Relaxed surfaces of ScThLa2Ni4 (Pmm2)

Miller indices refer to the conventional cell with roughly a = 3.7 Å, b = 4.2 Å, c = 10.6 Å. A slab's termination, or an adsorbate's site, needn't be the most stable one. Unless it was free, the lattice is the bulk crystal's, which may come from another functional.

A (001) slab (2 La, 4 Ni, 1 Sc and 1 Th atoms), relaxed in r2SCAN with the first 4 atoms held:
8
Lattice="3.6747 0 0 0 4.233 0 0 0 23.6482" pbc="T T F"
Ni 1.837 2.116 10.089
Sc 0 0 10.572
Th 1.837 2.116 12.76
Ni 0 0 13.333
La 0 2.116 7.819
Ni 1.837 0 8.698
Ni 0 2.116 14.87
La 1.837 0 15.817

A (111) slab (8 La, 16 Ni, 4 Sc and 4 Th atoms), relaxed in r2SCAN with the first 16 atoms held:
32
Lattice="5.6055 0 0 2.4089 11.1526 0 0 0 24.8239" pbc="T T F"
Ni 4.795 4.436 10.508
La 1.992 5.32 10.735
Ni 5.999 10.569 10.651
Sc 3.197 11.037 10.771
Th 3.59 2.004 11.315
La 4.795 8.026 11.43
Ni 0.788 2.559 11.458
Ni 1.992 8.8 11.629
Ni 2.386 3.746 13.195
Ni 3.59 9.878 13.338
La 5.189 4.63 13.422
Sc 6.393 10.346 13.458
Th 1.181 1.313 14.003
Ni 3.984 1.868 14.145
La 2.386 7.336 14.118
Ni 5.189 8.109 14.316
La 4.244 5.839 7.953
Ni 1.426 5.358 8.236
Ni 0.223 0.091 8.349
Sc 3.078 0.554 8.285
Th 5.989 2.704 8.643
La 7.163 8.657 8.66
Ni 3.182 3.232 8.83
Ni 4.346 9.472 8.997
Ni 5.483 3.02 15.866
Ni 6.872 9.291 15.895
Sc 4.019 9.753 15.977
La 2.724 3.945 16.188
Th 4.389 0.635 16.643
Ni 1.574 1.212 16.625
Ni 2.812 7.313 16.637
La 5.604 6.805 16.872

A (112) slab (10 La, 20 Ni, 5 Sc and 5 Th atoms), relaxed in r2SCAN with the first 15 atoms held:
40
Lattice="5.6055 0 0 -0.7876 12.1442 0 0 0 26.9956" pbc="T T F"
Ni 4.795 3.123 11.26
Th 3.59 0.572 11.509
La 1.992 3.935 11.677
Ni 0.788 1.082 11.771
Ni 0.394 9.072 12.756
La 4.795 6.42 12.954
Sc 3.197 9.501 12.977
Ni 1.992 7.13 13.319
Ni 2.386 1.855 13.728
Th 0.394 11.448 13.977
La 5.189 2.667 14.145
Ni 3.197 11.958 14.239
Ni 3.59 7.804 15.225
La 2.386 5.152 15.422
Sc 0.788 8.233 15.445
La 4.031 9.087 7.944
Sc 2.247 12.111 8.187
Ni -0.714 11.566 8.355
Ni 1.138 9.923 8.521
Th 0.358 1.87 9.095
La 4.305 5.099 9.108
Ni 1.472 4.494 9.187
Ni 3.152 2.389 9.366
Ni 2.959 10.411 10.141
La 1.543 7.654 10.369
Ni 4.37 8.306 10.748
Sc 0 10.733 10.657
Ni 5.214 5.778 15.822
Ni -0.024 0.68 16.345
Th 3.559 10.25 16.371
La 2.768 1.445 16.756
Ni 0.696 10.659 16.757
Ni 1.297 6.635 17.59
Sc 4.06 7.109 17.714
Ni 2.807 4.627 17.928
La -0.008 4.023 18.029
Ni 2.269 11.207 18.619
Th 1.235 8.817 18.896
Ni 4.076 9.482 18.923
La -0.503 12.075 19.141

A (110) slab (8 La, 16 Ni, 4 Sc and 4 Th atoms), relaxed in r2SCAN with the first 16 atoms held:
32
Lattice="5.6055 0 0 0 10.8019 0 0 0 25.3522" pbc="T T F"
Ni 3.59 0.823 10.595
Sc 0.788 1.306 10.595
Th 3.59 3.495 10.595
Ni 0.788 4.068 10.595
Ni 2.386 5.65 11.982
La 5.189 6.562 11.982
La 2.386 9.356 11.982
Ni 5.189 10.155 11.982
Ni 1.181 0.823 13.37
Sc 3.984 1.306 13.37
Th 1.181 3.495 13.37
Ni 3.984 4.068 13.37
Ni 5.582 5.65 14.757
La 2.78 6.562 14.757
La 5.582 9.356 14.757
Ni 2.78 10.155 14.757
Th 0.288 3.534 7.875
Sc 3.002 1.334 8.013
Ni 3.11 3.984 8.027
Ni 0.164 0.963 8.19
La 2.047 6.523 9.104
La 4.822 9.344 9.115
Ni 4.852 5.614 9.213
Ni 1.938 10.157 9.255
Ni 4.474 0.858 16.002
Sc 1.62 1.342 15.99
Ni 1.584 4.125 16.082
Th 4.373 3.493 16.173
Ni 3.331 6.048 17.185
Ni 0.463 9.888 17.184
La 0.498 6.535 17.541
La 3.276 9.421 17.544

A (113) slab (10 La, 20 Ni, 5 Sc and 5 Th atoms), relaxed in r2SCAN with the first 16 atoms held:
40
Lattice="5.6055 0 0 1.6213 13.6375 0 0 0 27.1222" pbc="T T F"
Th 5.999 9.63 11.935
La 2.386 3.176 12.216
Ni 1.598 12.184 12.151
Ni 3.197 10.084 12.284
Ni 3.59 5.82 12.502
Ni 5.189 3.808 12.703
La 4.401 12.907 12.708
Sc 0.788 6.202 12.797
Th 3.59 7.936 14.133
Ni 4.795 10.49 14.349
La 5.582 1.482 14.414
Ni 6.393 8.39 14.482
Ni 1.181 4.126 14.7
Ni 2.78 2.115 14.901
La 1.992 11.213 14.906
Sc 3.984 4.509 14.995
La 1.709 6.666 7.811
Ni 4.355 7.381 8.488
Sc 5.467 9.63 8.524
Ni 2.518 9.069 8.597
Th 2.779 11.326 9.783
La 4.798 4.951 10
Ni 6.182 7.658 10.143
Ni 5.579 11.804 10.14
Ni 2.267 0.262 10.375
La 5.108 0.841 10.376
Ni 1.996 5.629 10.539
Sc 3.231 7.891 10.739
Th 1.14 6.258 16.255
Ni 2.354 8.689 16.554
Ni 3.904 6.639 16.712
Ni 0.388 0.498 16.774
Ni 4.473 2.551 16.834
La 4.804 13.59 16.779
Sc 1.629 2.977 17.047
La 5.151 9.463 17.148
Th 4.409 4.481 18.512
Ni 5.46 6.919 18.627
Ni 1.635 5.099 18.662
La 2.646 7.63 19.271

A (010) slab (6 La, 12 Ni, 3 Sc and 3 Th atoms), relaxed in r2SCAN with the first 8 atoms held:
24
Lattice="3.6747 0 0 0 10.8019 0 0 0 26.2224" pbc="T T F"
Ni 1.837 0.647 12.053
La 1.837 4.239 12.053
Ni 0 6.734 12.053
Sc 0 9.496 12.053
La 0 1.446 14.169
Ni 0 5.152 14.169
Th 1.837 7.307 14.169
Ni 1.837 9.979 14.169
La 1.837 4.455 7.754
Ni 1.837 0.718 8.068
Ni 0 6.783 8.094
Sc 0 9.557 8.08
Ni 0 4.917 9.831
La 0 1.63 9.89
Th 1.837 7.268 10.002
Ni 1.837 10.013 9.971
La 1.837 4.185 16.305
Ni 0 6.739 16.298
Sc 0 9.47 16.255
Ni 1.837 0.809 16.36
Ni 1.837 9.88 18.117
Ni 0 5.154 18.254
Th 1.837 7.203 18.311
La 0 1.329 18.411

A (121) slab (12 La, 24 Ni, 6 Sc and 6 Th atoms), relaxed in r2SCAN with the first 20 atoms held:
48
Lattice="8.4812 0 0 3.1843 10.9565 0 0 0 26.3389" pbc="T T F"
Ni 7.41 3.089 11.171
Ni 9.002 9.244 11.286
Ni 3.169 4.649 11.436
Ni 4.761 10.693 11.532
Th 1.577 2.371 11.98
La 3.169 8.303 12.057
Sc 4.225 0.06 12.517
La 5.817 5.395 12.493
Ni 4.225 2.782 12.98
Ni 5.817 8.937 13.094
Ni 8.466 4.342 13.244
Ni 10.058 10.386 13.341
Th 6.874 2.064 13.788
La 8.466 7.996 13.865
La 2.633 5.088 14.301
Sc 4.225 10.709 14.325
Ni 1.041 2.475 14.788
Ni 2.633 8.63 14.903
Ni 5.282 4.035 15.053
Ni 6.874 10.079 15.149
Ni 8.012 0.502 8.339
Ni 9.545 5.614 8.352
Th 8.067 3.16 8.505
La 9.597 8.981 8.488
La 3.724 5.926 8.745
Sc 2.024 0.711 9.03
Ni 2.102 3.452 9.421
Ni 3.625 9.492 9.507
Ni 6.286 4.89 9.698
Ni 7.748 10.95 9.91
Th 4.751 2.641 10.172
La 6.287 8.584 10.215
Sc 7.412 0.4 10.764
La 9.023 5.793 10.776
Th 3.672 1.755 15.552
La 5.284 7.535 15.633
Sc 9.543 10.439 16.014
La 7.958 4.764 16.145
Ni 6.381 2.231 16.523
Ni 8.022 8.295 16.556
Ni 2.075 3.778 16.809
Ni 3.786 9.786 16.805
Th 0.464 1.414 17.344
La 10.511 7.457 17.568
Sc 6.336 10.041 17.707
La 4.564 4.312 17.925
Ni 3.009 1.73 18.049
Ni 4.617 7.8 18.038

A (102) slab (8 La, 16 Ni, 4 Sc and 4 Th atoms), relaxed in r2SCAN with the first 12 atoms held:
32
Lattice="4.233 0 0 0 13.0649 0 0 0 27.5047" pbc="T T F"
Ni 2.116 10.645 12.106
La 0 4.392 12.296
La 2.116 7.735 12.348
Ni 0 1.296 12.412
Ni 2.116 2.604 13.302
Th 2.116 12.854 13.608
Sc 0 10.011 13.896
Ni 0 7.362 14.317
Ni 2.116 8.578 15.144
La 0 2.325 15.334
La 2.116 5.668 15.387
Ni 0 12.294 15.45
Sc 0 1.067 8.113
Ni 0 11.677 8.541
La 0 6.026 9.038
Ni 2.116 12.798 9.034
La 2.116 9.821 9.214
Ni 0 3.381 9.61
Ni 2.116 4.898 10.337
Th 2.116 1.918 10.587
Sc 0 12.076 10.935
Ni 0 9.499 11.248
Ni 2.116 0.488 16.431
Th 2.116 10.795 16.6
Sc 0 8.006 16.894
Ni 0 5.2 17.313
Ni 2.116 6.758 17.843
La 0 0.236 18.463
La 2.116 4.079 18.609
Ni 0 10.143 18.577
Ni 2.116 11.307 19.165
Th 2.116 8.687 19.531

A (212) slab (14 La, 28 Ni, 7 Sc and 7 Th atoms), relaxed in r2SCAN with the first 20 atoms held:
56
Lattice="9.229 0 0 1.4631 11.3156 0 0 0 27.0644" pbc="T T F"
Th 1.716 9.737 11.834
La 3.658 6.557 11.943
Sc 2.926 0.762 11.986
La 0.985 3.639 11.971
Ni 6.331 7.68 12.476
Ni 5.599 1.474 12.647
Ni 4.389 9.441 12.809
Ni 3.658 3.128 13.013
Th 7.062 10.239 13.443
Sc 8.272 1.264 13.595
La 6.331 4.141 13.58
La 9.004 7.059 13.552
Ni 2.448 8.182 14.085
Ni 1.716 1.976 14.256
Ni 9.735 9.943 14.418
Ni 9.004 3.63 14.622
Th 3.179 10.741 15.051
Sc 4.389 1.766 15.204
La 2.448 4.644 15.189
La 5.121 7.561 15.161
Ni 7.49 10.911 8.439
Ni 8.356 0.044 8.63
La 2.451 5.768 8.639
La 8.897 2.569 8.752
Th 9.436 8.824 8.785
Sc 3.138 11.066 8.951
Ni 4.782 6.32 9.584
Ni 2.897 8.417 9.636
Ni 4.165 0.432 9.66
Ni 2.245 2.164 9.82
Th 5.669 9.153 10.141
La 4.85 3.114 10.186
La 7.509 5.949 10.372
Sc 6.822 0.268 10.648
Ni 0.951 7.032 10.725
Ni 0.233 0.946 10.907
Ni 8.269 8.841 11.224
Ni 7.544 2.782 11.31
Ni 7.784 8.541 15.738
Ni 7.043 2.497 15.853
Ni 5.854 10.463 16.119
Ni 5.095 4.306 16.335
Th 8.538 11.195 16.513
Sc 0.467 2.2 16.711
La 7.796 5.13 16.792
La 1.207 8.122 16.981
Ni 3.071 2.862 17.308
Ni 3.982 9.217 17.301
Ni 1.305 4.846 17.514
Ni 2.034 10.922 17.585
Sc 5.639 2.489 18.047
Th 2.973 0.394 18.328
La 6.624 8.718 18.362
La 3.585 5.377 18.5
Ni 5.592 0.012 18.847
Ni 9.26 10.372 18.76

A (211) slab (14 La, 28 Ni, 7 Sc and 7 Th atoms), relaxed in r2SCAN with the first 20 atoms held:
56
Lattice="9.229 0 0 -3.883 10.9326 0 0 0 26.9644" pbc="T T F"
Th 5.599 8.389 11.562
Ni 7.541 1.679 11.757
Ni 0.985 6.26 11.895
Sc -0.957 10.681 12.058
La 0.985 2.598 12.466
Ni -0.957 7.953 12.483
Ni 5.599 0.356 12.816
La 3.658 5.488 12.868
Th 1.716 8.649 13.228
Ni 3.658 1.939 13.422
Ni 6.331 6.52 13.56
Sc 8.272 0.009 13.723
La 6.331 2.858 14.131
Ni 4.389 8.213 14.149
Ni 1.716 0.616 14.481
La -0.225 5.748 14.533
Th -2.167 8.909 14.893
Ni -0.225 2.198 15.087
Ni 2.448 6.779 15.225
Sc 4.389 0.269 15.388
La 7.116 5.639 7.755
Th 4.116 8.073 8.356
Ni 2.217 10.129 8.352
Ni 4.548 10.554 8.693
Sc -2.114 10.246 8.877
La -0.333 2.185 9.186
Ni -2.425 7.634 9.21
La 2.532 4.76 9.352
Ni 0.011 5.129 9.565
Ni 0.373 10.668 9.743
Th 0.406 7.999 9.847
Ni 4.983 5.959 9.858
Ni 2.341 1.492 10.148
La 4.968 2.243 10.557
Sc 2.979 10.331 10.666
Ni 3.003 7.528 10.8
Ni 0.277 0.104 11.02
La 7.309 5.164 11.306
La 2.523 3.186 15.679
Ni 0.501 8.48 15.922
Ni 7.025 0.922 16.153
Th 3.191 9.158 16.44
La 5.081 6.045 16.475
Ni -1.39 7.009 16.832
Sc 0.448 0.506 16.942
Ni 5.078 2.668 16.932
Ni 5.907 8.694 17.441
Ni 3.026 1.022 17.53
La 7.726 3.403 17.516
Ni 1.172 3.029 17.893
La 1.291 6.302 17.86
Sc 5.594 0.548 18.291
Th -0.909 9.337 18.267
Ni 3.899 7.869 18.503
Ni 1.702 8.921 18.747
La 3.379 3.069 19.211

A (132) slab (18 La, 36 Ni, 9 Sc and 9 Th atoms), relaxed in r2SCAN with the first 24 atoms held:
72
Lattice="11.8087 0 0 -4.9478 11.1185 0 0 0 26.6465" pbc="T T F"
Ni -4.387 10.357 11.659
La 5.706 7.997 11.761
Sc 1.517 10.827 11.774
Ni -0.198 8.773 11.951
Ni 2.276 4.084 12.163
Th 0.561 1.835 12.292
Ni 6.465 2.391 12.428
La 8.18 4.971 12.379
Ni 3.991 10.045 12.939
La 2.276 7.685 13.041
Sc -1.913 10.515 13.053
Ni -3.628 8.461 13.23
Ni -1.154 3.772 13.443
Th 8.939 1.523 13.572
Ni 3.035 2.079 13.708
La 4.75 4.659 13.659
Ni 0.561 9.733 14.219
La -1.154 7.373 14.321
Sc 6.465 10.203 14.333
Ni 4.75 8.149 14.51
Ni 7.224 3.46 14.722
Th 5.509 1.21 14.852
La 1.319 4.347 14.939
Ni -0.396 1.767 14.987
La 4.189 9.47 7.927
Sc 4.764 0.749 8.068
Ni 10.882 0.433 8.323
Ni -1.789 9.859 8.269
La 6.884 5.8 8.523
Th -0.755 3.029 8.699
Ni 5.09 3.324 8.832
Ni -1.099 5.958 8.946
La 0.658 8.523 9.08
Ni 1.969 10.883 9.207
Sc 1.524 0.334 9.361
Ni 6.607 9.451 9.412
La 3.287 5.369 9.618
Th 7.406 2.31 9.665
Ni 8.967 4.628 9.688
Ni 1.619 2.952 9.986
Ni -0.777 10.7 10.328
La -2.648 8.242 10.399
Ni 3.217 9.11 10.531
Sc 9.908 0.058 10.627
Ni 5.804 4.664 10.857
Th 4.081 2.167 11.107
Ni 9.85 2.733 11.155
La -0.118 5.397 11.232
La 7.196 6.889 15.365
Ni -2.993 9.327 15.532
Sc 3.034 9.889 15.537
Ni 1.304 7.683 15.783
Th 2.039 0.879 16.017
Ni 3.774 3.224 16.147
Ni 7.97 1.373 16.224
La 9.654 4.021 16.339
Ni 5.94 9.07 16.608
Sc -0.474 9.597 16.697
Ni -2.209 7.305 17.041
La 3.917 6.977 17.136
Ni 0.341 2.836 17.228
Th 10.47 0.49 17.419
Ni 4.452 1.138 17.468
La 6.263 3.808 17.537
Ni 1.829 8.937 17.74
Ni 7.27 6.733 17.786
Sc -3.675 9.211 18.038
La -0.003 6.563 18.144
Ni 1.248 0.723 18.445
Ni 8.501 2.16 18.441
Th 6.731 0.271 18.519
La 2.638 3.067 18.75
